Relaxed structures from a DFT study of S on Si's site in Si (Fd-3m)

They can include metastable forms and reference structures, such as a clean host or a free molecule. Learned potentials proposed many of the starting structures, and made any amorphous part.

A periodic cell (SSi215), relaxed in HSE06:
216
Lattice="16.3327 0 0 0 0 16.3327 0 -16.3327 0" pbc="T T T"
Si 0.68 -15.652 0.681
Si 6.125 -15.653 0.68
Si 11.568 -15.652 0.682
Si 3.401 -12.932 0.679
Si 8.847 -12.93 0.681
Si 14.291 -12.929 0.682
Si 0.68 -10.208 0.68
Si 6.124 -10.208 0.68
Si 11.569 -10.207 0.681
Si 3.403 -7.486 0.681
Si 8.848 -7.485 0.68
Si 14.292 -7.485 0.68
Si 0.681 -4.765 0.682
Si 6.125 -4.763 0.681
Si 11.571 -4.762 0.679
Si 3.404 -2.041 0.682
Si 8.847 -2.041 0.68
Si 14.291 -2.041 0.681
Si 4.764 -14.292 2.04
Si 10.208 -14.291 2.043
Si 15.652 -14.291 2.042
Si 2.041 -11.569 2.04
Si 7.486 -11.569 2.042
Si 12.931 -11.569 2.043
Si 4.764 -8.847 2.042
Si 10.208 -8.847 2.042
Si 15.652 -8.847 2.041
Si 2.041 -6.125 2.043
Si 7.486 -6.124 2.042
Si 12.931 -6.125 2.04
Si 4.764 -3.402 2.043
Si 10.208 -3.402 2.04
Si 15.652 -3.402 2.041
Si 2.041 -0.68 2.042
Si 7.486 -0.68 2.041
Si 12.93 -0.68 2.041
Si 3.404 -15.652 3.401
Si 8.847 -15.653 3.403
Si 14.291 -15.652 3.402
Si 0.68 -12.929 3.401
Si 6.125 -12.93 3.402
Si 11.571 -12.932 3.405
Si 3.402 -10.208 3.402
Si 8.848 -10.208 3.403
Si 14.292 -10.208 3.403
Si 0.68 -7.486 3.403
Si 6.124 -7.485 3.403
Si 11.569 -7.486 3.402
Si 3.401 -4.762 3.405
Si 8.847 -4.763 3.402
Si 14.291 -4.765 3.401
Si 0.68 -2.041 3.402
Si 6.125 -2.041 3.403
Si 11.568 -2.041 3.401
Si 2.044 -14.288 4.76
Si 7.487 -14.292 4.764
Si 12.933 -14.294 4.767
Si 4.765 -11.568 4.763
Si 10.209 -11.57 4.765
Si 15.653 -11.569 4.764
Si 2.041 -8.846 4.764
Si 7.486 -8.847 4.764
Si 12.931 -8.848 4.764
Si 4.763 -6.123 4.765
Si 10.207 -6.125 4.763
Si 15.652 -6.124 4.764
Si 2.039 -3.4 4.767
Si 7.485 -3.402 4.764
Si 12.928 -3.405 4.76
Si 4.763 -0.68 4.764
Si 10.208 -0.681 4.764
Si 15.652 -0.68 4.763
Si 6.126 -15.652 6.124
Si 11.574 -15.653 6.13
Si 0.684 -15.649 6.119
Si 3.403 -12.93 6.124
Si 8.849 -12.932 6.126
Si 14.292 -12.935 6.13
Si 0.68 -10.206 6.124
Si 6.125 -10.208 6.125
Si 11.571 -10.21 6.126
Si 3.401 -7.484 6.126
Si 8.847 -7.486 6.125
Si 14.291 -7.487 6.124
Si 0.68 -4.759 6.13
Si 6.123 -4.762 6.126
Si 11.569 -4.764 6.124
Si 3.398 -2.041 6.13
Si 8.845 -2.041 6.124
Si 14.288 -2.045 6.119
Si 4.768 -14.288 7.483
Si 10.212 -14.294 7.489
Si 15.668 -14.29 7.485
Si 2.044 -11.565 7.483
Si 7.487 -11.569 7.486
Si 12.933 -11.572 7.489
Si 4.764 -8.846 7.486
Si 10.208 -8.848 7.486
Si 15.652 -8.847 7.486
Si 2.039 -6.121 7.489
Si 7.485 -6.125 7.486
Si 12.928 -6.128 7.483
Si 4.76 -3.4 7.489
Si 10.204 -3.405 7.483
Si 15.637 -3.404 7.484
Si 2.043 -0.665 7.485
Si 7.486 -0.68 7.486
Si 12.929 -0.696 7.484
Si 8.846 -15.652 8.847
Si 3.408 -15.649 8.843
Si 14.232 -15.593 8.788
Si 0.684 -12.924 8.843
Si 6.126 -12.929 8.847
Si 11.574 -12.935 8.847
Si 3.404 -10.206 8.847
Si 8.847 -10.208 8.848
Si 14.291 -10.207 8.847
Si 0.68 -7.486 8.847
Si 6.125 -7.486 8.848
Si 11.568 -7.487 8.847
Si 3.398 -4.759 8.847
Si 8.845 -4.765 8.847
Si 14.288 -4.769 8.843
Si 0.739 -2.1 8.788
Si 6.125 -2.041 8.847
Si 11.564 -2.045 8.843
Si 2.043 -14.29 10.192
Si 7.486 -14.291 10.208
Si 12.929 -14.29 10.223
Si 4.763 -11.569 10.207
Si 10.208 -11.569 10.208
Si 15.652 -11.568 10.208
Si 2.041 -8.847 10.208
Si 7.486 -8.847 10.208
Si 12.93 -8.847 10.208
Si 4.763 -6.124 10.208
Si 10.208 -6.124 10.207
Si 15.652 -6.125 10.208
Si 2.043 -3.404 10.223
Si 7.486 -3.402 10.208
Si 12.929 -3.404 10.193
Si 4.764 -0.68 10.208
Si 10.208 -0.68 10.208
S 15.652 -0.68 10.207
Si 6.125 -15.652 11.569
Si 0.74 -15.593 11.628
Si 11.564 -15.649 11.572
Si 3.398 -12.935 11.568
Si 8.845 -12.929 11.569
Si 14.288 -12.924 11.572
Si 0.68 -10.207 11.569
Si 6.125 -10.208 11.568
Si 11.568 -10.206 11.569
Si 3.404 -7.487 11.569
Si 8.847 -7.485 11.568
Si 14.291 -7.486 11.569
Si 0.684 -4.769 11.572
Si 6.126 -4.765 11.569
Si 11.574 -4.759 11.568
Si 14.234 -2.099 11.626
Si 3.408 -2.045 11.572
Si 8.846 -2.041 11.569
Si 4.76 -14.294 12.927
Si 10.204 -14.288 12.933
Si 15.637 -14.29 12.931
Si 2.039 -11.572 12.927
Si 7.485 -11.569 12.929
Si 12.928 -11.565 12.933
Si 4.764 -8.848 12.929
Si 10.208 -8.846 12.929
Si 15.652 -8.847 12.93
Si 2.044 -6.128 12.933
Si 7.487 -6.125 12.929
Si 12.933 -6.121 12.927
Si 4.768 -3.405 12.933
Si 10.212 -3.4 12.927
Si 15.667 -3.404 12.931
Si 2.043 -0.696 12.931
Si 7.486 -0.68 12.93
Si 12.929 -0.665 12.931
Si 3.398 -15.653 14.286
Si 8.845 -15.652 14.292
Si 14.288 -15.649 14.296
Si 0.68 -12.935 14.286
Si 6.123 -12.932 14.289
Si 11.569 -12.929 14.291
Si 3.401 -10.21 14.289
Si 8.847 -10.207 14.291
Si 14.291 -10.206 14.292
Si 0.681 -7.487 14.292
Si 6.125 -7.486 14.291
Si 11.571 -7.484 14.289
Si 3.403 -4.764 14.291
Si 8.849 -4.762 14.289
Si 14.292 -4.759 14.286
Si 0.684 -2.045 14.296
Si 6.126 -2.041 14.292
Si 11.574 -2.041 14.286
Si 2.039 -14.294 15.649
Si 12.933 -3.4 15.649
Si 7.485 -14.291 15.652
Si 12.928 -14.288 15.656
Si 4.763 -11.57 15.651
Si 10.207 -11.568 15.653
Si 15.652 -11.569 15.652
Si 2.041 -8.848 15.652
Si 7.486 -8.847 15.652
Si 12.931 -8.846 15.652
Si 4.765 -6.125 15.653
Si 10.209 -6.123 15.651
Si 15.653 -6.124 15.652
Si 2.044 -3.405 15.656
Si 7.487 -3.402 15.652
Si 4.763 -0.681 15.652
Si 10.208 -0.68 15.652
Si 15.652 -0.68 15.652

A periodic cell (SSi215, charge +1, net moment 1 μB), relaxed in HSE06:
216
Lattice="16.3327 0 0 0 0 16.3327 0 -16.3327 0" pbc="T T T"
Si 0.682 -15.651 0.684
Si 6.123 -15.652 0.679
Si 11.567 -15.652 0.682
Si 3.403 -12.93 0.68
Si 8.846 -12.93 0.681
Si 14.291 -12.929 0.682
Si 0.681 -10.209 0.679
Si 6.125 -10.208 0.681
Si 11.569 -10.207 0.681
Si 3.403 -7.487 0.681
Si 8.847 -7.486 0.681
Si 14.291 -7.484 0.679
Si 0.68 -4.765 0.682
Si 6.126 -4.764 0.681
Si 11.569 -4.764 0.68
Si 3.404 -2.042 0.682
Si 8.848 -2.042 0.679
Si 14.29 -2.043 0.684
Si 4.765 -14.291 2.041
Si 10.207 -14.291 2.043
Si 15.652 -14.29 2.042
Si 2.042 -11.568 2.041
Si 7.486 -11.569 2.042
Si 12.93 -11.568 2.043
Si 4.764 -8.847 2.042
Si 10.207 -8.847 2.042
Si 15.652 -8.847 2.042
Si 2.042 -6.126 2.043
Si 7.486 -6.125 2.042
Si 12.93 -6.126 2.041
Si 4.765 -3.403 2.043
Si 10.207 -3.403 2.041
Si 15.652 -3.404 2.042
Si 2.043 -0.681 2.042
Si 7.486 -0.681 2.042
Si 12.929 -0.681 2.042
Si 3.404 -15.652 3.401
Si 8.848 -15.652 3.404
Si 14.29 -15.651 3.4
Si 0.68 -12.929 3.401
Si 6.126 -12.93 3.402
Si 11.569 -12.93 3.403
Si 3.403 -10.207 3.402
Si 8.847 -10.208 3.403
Si 14.291 -10.209 3.404
Si 0.681 -7.484 3.404
Si 6.125 -7.486 3.403
Si 11.569 -7.487 3.402
Si 3.403 -4.764 3.403
Si 8.846 -4.764 3.402
Si 14.291 -4.765 3.401
Si 0.682 -2.043 3.4
Si 6.123 -2.042 3.404
Si 11.567 -2.042 3.401
Si 2.047 -14.286 4.758
Si 7.487 -14.291 4.763
Si 12.932 -14.293 4.764
Si 4.766 -11.567 4.762
Si 10.208 -11.569 4.764
Si 15.654 -11.572 4.766
Si 2.042 -8.846 4.763
Si 7.486 -8.847 4.763
Si 12.93 -8.848 4.763
Si 4.764 -6.125 4.764
Si 10.206 -6.127 4.762
Si 15.65 -6.122 4.766
Si 2.04 -3.401 4.764
Si 7.485 -3.403 4.763
Si 12.925 -3.408 4.758
Si 4.761 -0.679 4.766
Si 10.21 -0.682 4.766
Si 15.652 -0.681 4.757
Si 0.683 -15.65 6.111
Si 6.127 -15.652 6.123
Si 11.573 -15.648 6.129
Si 3.405 -12.928 6.123
Si 8.848 -12.93 6.125
Si 14.286 -12.935 6.129
Si 0.68 -10.206 6.123
Si 6.126 -10.207 6.125
Si 11.569 -10.209 6.125
Si 3.403 -7.485 6.125
Si 8.846 -7.487 6.124
Si 14.291 -7.488 6.123
Si 0.685 -4.759 6.129
Si 6.124 -4.764 6.125
Si 11.567 -4.766 6.123
Si 3.398 -2.046 6.129
Si 8.845 -2.042 6.123
Si 14.289 -2.044 6.111
Si 4.77 -14.286 7.481
Si 10.208 -14.293 7.488
Si 15.677 -14.288 7.483
Si 2.047 -11.563 7.481
Si 7.487 -11.568 7.486
Si 12.932 -11.569 7.488
Si 4.765 -8.846 7.486
Si 10.207 -8.848 7.486
Si 15.652 -8.847 7.485
Si 2.04 -6.125 7.488
Si 7.485 -6.126 7.486
Si 12.925 -6.131 7.481
Si 4.764 -3.401 7.488
Si 10.202 -3.408 7.481
Si 15.628 -3.406 7.483
Si 2.045 -0.656 7.483
Si 7.486 -0.681 7.485
Si 12.927 -0.705 7.483
Si 3.417 -15.65 8.845
Si 8.844 -15.651 8.846
Si 14.241 -15.602 8.797
Si 0.683 -12.916 8.845
Si 6.127 -12.929 8.847
Si 11.573 -12.935 8.842
Si 3.404 -10.206 8.847
Si 8.848 -10.209 8.847
Si 14.29 -10.205 8.846
Si 0.682 -7.489 8.846
Si 6.123 -7.485 8.847
Si 11.567 -7.488 8.847
Si 3.398 -4.759 8.842
Si 8.845 -4.765 8.847
Si 14.289 -4.778 8.845
Si 0.731 -2.092 8.797
Si 6.128 -2.043 8.846
Si 11.555 -2.044 8.845
Si 2.045 -14.288 10.184
Si 7.486 -14.29 10.208
Si 12.927 -14.288 10.232
Si 4.761 -11.572 10.206
Si 10.21 -11.571 10.21
Si 15.652 -11.562 10.208
Si 2.043 -8.847 10.208
Si 7.486 -8.847 10.208
Si 12.929 -8.847 10.208
Si 4.761 -6.122 10.21
Si 10.21 -6.122 10.206
Si 15.652 -6.132 10.208
Si 2.045 -3.406 10.232
Si 7.486 -3.404 10.208
Si 12.927 -3.406 10.184
Si 4.771 -0.681 10.208
Si 10.201 -0.681 10.208
S 15.652 -0.681 10.208
Si 6.128 -15.651 11.57
Si 11.555 -15.65 11.571
Si 0.731 -15.602 11.619
Si 3.398 -12.935 11.574
Si 8.845 -12.928 11.569
Si 14.289 -12.916 11.571
Si 0.682 -10.205 11.57
Si 6.123 -10.209 11.569
Si 11.567 -10.206 11.569
Si 3.404 -7.488 11.569
Si 8.848 -7.484 11.569
Si 14.29 -7.489 11.57
Si 0.683 -4.778 11.571
Si 6.127 -4.765 11.569
Si 11.573 -4.759 11.574
Si 14.241 -2.091 11.619
Si 3.417 -2.044 11.571
Si 8.844 -2.043 11.57
Si 4.764 -14.293 12.928
Si 10.202 -14.286 12.935
Si 15.628 -14.288 12.933
Si 2.04 -11.569 12.928
Si 7.485 -11.568 12.93
Si 12.925 -11.563 12.935
Si 4.765 -8.848 12.93
Si 10.207 -8.846 12.93
Si 15.652 -8.847 12.931
Si 2.047 -6.131 12.935
Si 7.487 -6.126 12.93
Si 12.932 -6.125 12.928
Si 4.77 -3.408 12.935
Si 10.208 -3.401 12.928
Si 15.676 -3.406 12.933
Si 2.045 -0.705 12.933
Si 7.486 -0.681 12.931
Si 12.927 -0.656 12.933
Si 8.845 -15.652 14.293
Si 14.289 -15.65 14.305
Si 3.398 -15.648 14.287
Si 0.685 -12.935 14.287
Si 6.124 -12.93 14.291
Si 11.567 -12.928 14.293
Si 3.403 -10.209 14.291
Si 8.846 -10.207 14.292
Si 14.291 -10.206 14.293
Si 0.68 -7.488 14.293
Si 6.126 -7.487 14.292
Si 11.569 -7.485 14.291
Si 3.405 -4.766 14.293
Si 8.847 -4.764 14.291
Si 14.286 -4.76 14.287
Si 0.683 -2.044 14.305
Si 6.127 -2.042 14.293
Si 11.573 -2.046 14.287
Si 15.65 -11.572 15.65
Si 15.654 -6.122 15.65
Si 4.761 -0.683 15.65
Si 10.21 -0.679 15.65
Si 2.04 -14.293 15.653
Si 7.485 -14.291 15.653
Si 12.925 -14.286 15.658
Si 4.764 -11.569 15.652
Si 10.206 -11.567 15.654
Si 2.042 -8.848 15.653
Si 7.486 -8.847 15.653
Si 12.93 -8.846 15.653
Si 4.766 -6.127 15.654
Si 10.208 -6.125 15.652
Si 2.047 -3.408 15.658
Si 7.487 -3.403 15.653
Si 12.932 -3.401 15.653
Si 15.652 -0.681 15.659

A periodic cell (SSi215, charge +2), relaxed in HSE06:
216
Lattice="16.3327 0 0 0 0 16.3327 0 -16.3327 0" pbc="T T T"
Si 6.122 -15.651 0.677
Si 11.567 -15.652 0.683
Si 0.683 -15.65 0.686
Si 3.405 -12.928 0.681
Si 8.846 -12.929 0.682
Si 14.291 -12.928 0.683
Si 0.682 -10.211 0.677
Si 6.126 -10.207 0.681
Si 11.568 -10.206 0.682
Si 3.404 -7.487 0.682
Si 8.846 -7.486 0.681
Si 14.291 -7.483 0.677
Si 0.681 -4.766 0.683
Si 6.126 -4.765 0.682
Si 11.567 -4.765 0.681
Si 3.405 -2.041 0.683
Si 8.85 -2.042 0.677
Si 14.289 -2.044 0.686
Si 4.766 -14.29 2.041
Si 10.207 -14.29 2.042
Si 15.652 -14.288 2.042
Si 2.043 -11.567 2.041
Si 7.486 -11.568 2.041
Si 12.93 -11.567 2.042
Si 4.765 -8.847 2.041
Si 10.207 -8.847 2.041
Si 15.652 -8.847 2.042
Si 2.042 -6.126 2.042
Si 7.486 -6.126 2.041
Si 12.93 -6.126 2.041
Si 4.765 -3.403 2.042
Si 10.207 -3.403 2.041
Si 15.652 -3.405 2.041
Si 2.045 -0.68 2.041
Si 7.486 -0.68 2.041
Si 12.928 -0.68 2.041
Si 3.405 -15.652 3.4
Si 8.85 -15.651 3.406
Si 14.289 -15.65 3.397
Si 0.681 -12.928 3.4
Si 6.126 -12.929 3.401
Si 11.567 -12.928 3.401
Si 3.404 -10.206 3.401
Si 8.846 -10.207 3.402
Si 14.29 -10.211 3.406
Si 0.682 -7.482 3.406
Si 6.126 -7.486 3.402
Si 11.568 -7.487 3.401
Si 3.405 -4.766 3.402
Si 8.846 -4.765 3.401
Si 14.291 -4.766 3.4
Si 0.683 -2.044 3.396
Si 6.122 -2.042 3.406
Si 11.567 -2.041 3.4
Si 15.652 -0.681 4.749
Si 2.05 -14.283 4.755
Si 7.487 -14.29 4.762
Si 12.931 -14.292 4.759
Si 4.767 -11.566 4.761
Si 10.207 -11.568 4.763
Si 15.656 -11.575 4.769
Si 2.042 -8.846 4.762
Si 7.486 -8.847 4.762
Si 12.93 -8.848 4.762
Si 4.765 -6.126 4.763
Si 10.205 -6.128 4.761
Si 15.649 -6.119 4.769
Si 2.041 -3.402 4.759
Si 7.485 -3.403 4.762
Si 12.922 -3.411 4.755
Si 4.758 -0.677 4.769
Si 10.214 -0.684 4.769
Si 0.682 -15.651 6.101
Si 6.127 -15.652 6.123
Si 11.575 -15.641 6.13
Si 3.407 -12.926 6.121
Si 8.846 -12.928 6.123
Si 14.28 -12.936 6.13
Si 0.681 -10.206 6.123
Si 6.126 -10.206 6.124
Si 11.567 -10.207 6.123
Si 3.405 -7.487 6.123
Si 8.846 -7.487 6.124
Si 14.291 -7.488 6.123
Si 0.692 -4.758 6.13
Si 6.126 -4.766 6.123
Si 11.566 -4.767 6.121
Si 3.397 -2.053 6.13
Si 8.845 -2.041 6.123
Si 14.29 -2.043 6.101
Si 4.773 -14.283 7.477
Si 10.204 -14.292 7.487
Si 15.689 -14.287 7.482
Si 2.05 -11.56 7.478
Si 7.487 -11.567 7.485
Si 12.931 -11.565 7.487
Si 4.766 -8.846 7.485
Si 10.207 -8.848 7.485
Si 15.652 -8.847 7.483
Si 2.041 -6.129 7.487
Si 7.485 -6.126 7.485
Si 12.922 -6.134 7.477
Si 4.768 -3.402 7.486
Si 10.2 -3.411 7.477
Si 15.616 -3.406 7.482
Si 7.486 -0.68 7.483
Si 12.926 -0.717 7.481
Si 2.045 -0.644 7.482
Si 3.426 -15.651 8.845
Si 8.841 -15.65 8.845
Si 14.252 -15.613 8.807
Si 0.682 -12.906 8.846
Si 6.127 -12.928 8.847
Si 11.575 -12.935 8.835
Si 3.405 -10.205 8.847
Si 8.85 -10.211 8.846
Si 14.289 -10.202 8.845
Si 0.683 -7.492 8.845
Si 6.122 -7.482 8.846
Si 11.567 -7.488 8.847
Si 3.397 -4.758 8.835
Si 8.845 -4.766 8.847
Si 14.29 -4.787 8.845
Si 0.719 -2.08 8.808
Si 6.131 -2.044 8.845
Si 11.546 -2.043 8.845
Si 2.045 -14.287 10.172
Si 7.486 -14.288 10.208
Si 12.926 -14.287 10.244
Si 4.758 -11.575 10.204
Si 10.213 -11.574 10.212
Si 15.652 -11.555 10.208
Si 2.045 -8.847 10.208
Si 7.486 -8.847 10.208
Si 12.928 -8.847 10.208
Si 4.758 -6.119 10.211
Si 10.214 -6.119 10.204
Si 15.652 -6.139 10.208
Si 2.045 -3.406 10.244
Si 7.486 -3.405 10.208
Si 12.927 -3.406 10.172
Si 4.778 -0.68 10.208
Si 10.194 -0.68 10.208
S 15.652 -0.681 10.208
Si 6.131 -15.65 11.571
Si 11.546 -15.651 11.57
Si 0.719 -15.614 11.607
Si 3.397 -12.936 11.58
Si 8.845 -12.928 11.569
Si 14.29 -12.906 11.57
Si 0.683 -10.202 11.571
Si 6.122 -10.211 11.57
Si 11.567 -10.206 11.569
Si 3.405 -7.488 11.569
Si 8.85 -7.482 11.57
Si 14.289 -7.492 11.571
Si 0.682 -4.787 11.57
Si 6.127 -4.766 11.569
Si 11.575 -4.758 11.58
Si 14.253 -2.08 11.607
Si 3.426 -2.043 11.57
Si 8.841 -2.044 11.571
Si 4.768 -14.292 12.929
Si 10.2 -14.283 12.938
Si 15.616 -14.287 12.934
Si 2.041 -11.565 12.929
Si 7.485 -11.567 12.931
Si 12.922 -11.56 12.938
Si 4.766 -8.848 12.931
Si 10.207 -8.846 12.931
Si 15.652 -8.847 12.933
Si 2.05 -6.133 12.938
Si 7.487 -6.126 12.931
Si 12.931 -6.129 12.929
Si 4.772 -3.411 12.938
Si 10.204 -3.402 12.929
Si 15.688 -3.406 12.934
Si 2.045 -0.716 12.934
Si 7.486 -0.68 12.933
Si 12.927 -0.645 12.933
Si 8.845 -15.652 14.293
Si 14.29 -15.651 14.314
Si 3.397 -15.641 14.285
Si 0.692 -12.936 14.285
Si 6.126 -12.928 14.293
Si 11.566 -12.926 14.295
Si 3.405 -10.207 14.293
Si 8.846 -10.206 14.292
Si 14.292 -10.205 14.293
Si 0.681 -7.488 14.293
Si 6.126 -7.487 14.292
Si 11.567 -7.487 14.293
Si 3.406 -4.767 14.295
Si 8.846 -4.766 14.293
Si 14.28 -4.758 14.285
Si 11.575 -2.053 14.285
Si 0.682 -2.043 14.314
Si 6.127 -2.041 14.293
Si 15.649 -11.575 15.647
Si 15.656 -6.119 15.647
Si 4.758 -0.684 15.646
Si 10.214 -0.677 15.646
Si 2.041 -14.292 15.656
Si 7.485 -14.29 15.654
Si 12.922 -14.283 15.661
Si 4.765 -11.568 15.653
Si 10.205 -11.566 15.655
Si 2.042 -8.848 15.654
Si 7.486 -8.847 15.653
Si 12.93 -8.846 15.654
Si 4.767 -6.128 15.655
Si 10.207 -6.126 15.653
Si 2.05 -3.411 15.661
Si 7.487 -3.403 15.654
Si 12.931 -3.402 15.656
Si 15.652 -0.68 15.666

A periodic cell (SSi215), relaxed in HSE06:
216
Lattice="16.3327 0 0 0 0 16.3327 0 -16.3327 0" pbc="T T T"
Si 0.681 -15.652 0.681
Si 6.125 -15.653 0.68
Si 11.568 -15.652 0.682
Si 3.401 -12.932 0.678
Si 8.847 -12.93 0.681
Si 14.292 -12.929 0.682
Si 0.68 -10.208 0.68
Si 6.124 -10.208 0.68
Si 11.57 -10.208 0.681
Si 3.403 -7.486 0.681
Si 8.848 -7.485 0.68
Si 14.292 -7.486 0.68
Si 0.681 -4.765 0.682
Si 6.125 -4.763 0.681
Si 11.571 -4.762 0.678
Si 3.404 -2.041 0.682
Si 8.847 -2.041 0.68
Si 14.292 -2.041 0.681
Si 4.764 -14.292 2.04
Si 10.208 -14.292 2.042
Si 15.652 -14.291 2.041
Si 2.041 -11.569 2.04
Si 7.486 -11.569 2.041
Si 12.931 -11.569 2.042
Si 4.764 -8.847 2.041
Si 10.208 -8.847 2.041
Si 15.652 -8.847 2.042
Si 2.041 -6.125 2.043
Si 7.486 -6.125 2.041
Si 12.931 -6.125 2.04
Si 4.764 -3.402 2.043
Si 10.208 -3.402 2.04
Si 15.652 -3.402 2.041
Si 2.042 -0.68 2.041
Si 7.486 -0.68 2.041
Si 12.931 -0.68 2.041
Si 3.404 -15.652 3.401
Si 8.847 -15.653 3.402
Si 14.291 -15.652 3.402
Si 0.68 -12.929 3.401
Si 6.125 -12.93 3.402
Si 11.571 -12.932 3.404
Si 3.403 -10.207 3.402
Si 8.848 -10.208 3.403
Si 14.292 -10.208 3.402
Si 0.68 -7.485 3.403
Si 6.124 -7.485 3.403
Si 11.569 -7.486 3.402
Si 3.401 -4.762 3.405
Si 8.847 -4.763 3.402
Si 14.291 -4.765 3.401
Si 0.681 -2.041 3.402
Si 6.125 -2.041 3.403
Si 11.568 -2.041 3.401
Si 2.044 -14.288 4.76
Si 7.487 -14.292 4.763
Si 12.933 -14.294 4.767
Si 4.765 -11.568 4.763
Si 10.209 -11.57 4.765
Si 15.653 -11.569 4.764
Si 2.041 -8.846 4.764
Si 7.486 -8.847 4.764
Si 12.931 -8.848 4.763
Si 4.763 -6.123 4.765
Si 10.207 -6.125 4.763
Si 15.652 -6.124 4.764
Si 2.039 -3.4 4.767
Si 7.485 -3.402 4.764
Si 12.928 -3.405 4.76
Si 4.763 -0.68 4.764
Si 10.208 -0.681 4.764
Si 15.652 -0.68 4.763
Si 6.126 -15.652 6.124
Si 11.574 -15.653 6.129
Si 0.684 -15.648 6.119
Si 3.403 -12.93 6.124
Si 8.849 -12.932 6.126
Si 14.292 -12.934 6.129
Si 0.68 -10.206 6.123
Si 6.125 -10.208 6.125
Si 11.571 -10.21 6.126
Si 3.401 -7.484 6.126
Si 8.847 -7.486 6.125
Si 14.291 -7.487 6.124
Si 0.68 -4.758 6.13
Si 6.123 -4.762 6.126
Si 11.569 -4.764 6.124
Si 3.397 -2.041 6.13
Si 8.846 -2.041 6.123
Si 14.288 -2.045 6.119
Si 4.768 -14.288 7.483
Si 10.212 -14.294 7.489
Si 15.668 -14.289 7.484
Si 2.044 -11.565 7.483
Si 7.487 -11.569 7.486
Si 12.933 -11.572 7.489
Si 4.764 -8.846 7.486
Si 10.208 -8.848 7.486
Si 15.652 -8.847 7.486
Si 2.039 -6.121 7.489
Si 7.485 -6.125 7.486
Si 12.928 -6.129 7.483
Si 4.76 -3.4 7.489
Si 10.204 -3.405 7.483
Si 15.636 -3.403 7.485
Si 2.042 -0.665 7.485
Si 7.486 -0.68 7.486
Si 12.928 -0.696 7.484
Si 8.847 -15.652 8.847
Si 3.408 -15.649 8.843
Si 14.231 -15.592 8.786
Si 0.684 -12.925 8.843
Si 6.126 -12.929 8.847
Si 11.574 -12.935 8.847
Si 3.404 -10.206 8.847
Si 8.847 -10.208 8.848
Si 14.291 -10.207 8.847
Si 0.681 -7.486 8.847
Si 6.125 -7.485 8.848
Si 11.568 -7.487 8.847
Si 3.398 -4.758 8.847
Si 8.846 -4.765 8.847
Si 14.288 -4.769 8.843
Si 0.738 -2.099 8.79
Si 6.126 -2.041 8.847
Si 11.564 -2.045 8.843
Si 2.043 -14.29 10.192
Si 7.486 -14.291 10.208
Si 12.929 -14.29 10.223
Si 4.763 -11.569 10.207
Si 10.208 -11.569 10.208
Si 15.652 -11.568 10.208
Si 2.042 -8.847 10.208
Si 7.486 -8.847 10.208
Si 12.93 -8.847 10.208
Si 4.763 -6.124 10.209
Si 10.209 -6.124 10.207
Si 15.652 -6.125 10.208
Si 2.043 -3.404 10.224
Si 7.486 -3.402 10.208
Si 12.929 -3.404 10.192
Si 4.765 -0.68 10.208
Si 10.208 -0.68 10.208
S 15.653 -0.681 10.208
Si 6.126 -15.652 11.569
Si 0.74 -15.594 11.627
Si 11.564 -15.649 11.572
Si 3.398 -12.935 11.568
Si 8.846 -12.929 11.569
Si 14.288 -12.925 11.572
Si 0.68 -10.207 11.569
Si 6.125 -10.208 11.568
Si 11.568 -10.206 11.569
Si 3.404 -7.487 11.569
Si 8.847 -7.486 11.568
Si 14.291 -7.486 11.569
Si 0.684 -4.769 11.573
Si 6.127 -4.765 11.569
Si 11.574 -4.759 11.568
Si 14.234 -2.101 11.627
Si 3.409 -2.045 11.573
Si 8.847 -2.041 11.569
Si 4.76 -14.294 12.927
Si 10.205 -14.289 12.932
Si 15.637 -14.29 12.931
Si 2.039 -11.572 12.927
Si 7.485 -11.569 12.929
Si 12.928 -11.565 12.932
Si 4.764 -8.848 12.929
Si 10.208 -8.846 12.929
Si 15.652 -8.847 12.93
Si 2.045 -6.129 12.933
Si 7.487 -6.125 12.929
Si 12.933 -6.121 12.927
Si 4.768 -3.405 12.933
Si 10.212 -3.4 12.927
Si 15.668 -3.404 12.932
Si 2.044 -0.696 12.932
Si 7.486 -0.68 12.93
Si 12.93 -0.665 12.931
Si 3.398 -15.653 14.286
Si 8.846 -15.652 14.292
Si 14.288 -15.649 14.296
Si 0.68 -12.935 14.286
Si 6.123 -12.932 14.289
Si 11.569 -12.93 14.291
Si 3.401 -10.21 14.289
Si 8.847 -10.208 14.291
Si 14.292 -10.206 14.292
Si 0.681 -7.487 14.292
Si 6.125 -7.486 14.291
Si 11.571 -7.484 14.289
Si 3.403 -4.764 14.291
Si 8.849 -4.762 14.289
Si 14.292 -4.759 14.286
Si 0.684 -2.045 14.297
Si 6.127 -2.041 14.292
Si 11.575 -2.041 14.286
Si 2.039 -14.294 15.649
Si 12.933 -3.4 15.649
Si 7.485 -14.292 15.652
Si 12.928 -14.289 15.656
Si 4.763 -11.57 15.651
Si 10.207 -11.568 15.653
Si 15.652 -11.57 15.651
Si 2.041 -8.848 15.652
Si 7.486 -8.847 15.652
Si 12.931 -8.846 15.652
Si 4.765 -6.125 15.653
Si 10.209 -6.123 15.651
Si 15.653 -6.124 15.652
Si 2.045 -3.405 15.656
Si 7.487 -3.402 15.652
Si 4.764 -0.681 15.652
Si 10.209 -0.68 15.651
Si 15.652 -0.681 15.652
